Relaxed crystal structures

AgZnGaSe3 (C2221), relaxed in r2SCAN+rVV10:
{"group": "C222_1", "cell": {"a": 16.659, "b": 5.935, "c": 5.765}, "sites": [["Ag", "4a", 0.088, 0, 0], ["Ga", "4a", 0.4168, 0, 0], ["Zn", "4a", 0.7466, 0, 0], ["Se", "4b", 0, 0.7273, 0.25], ["Se", "8c", 0.8295, 0.2625, 0.2276]]}
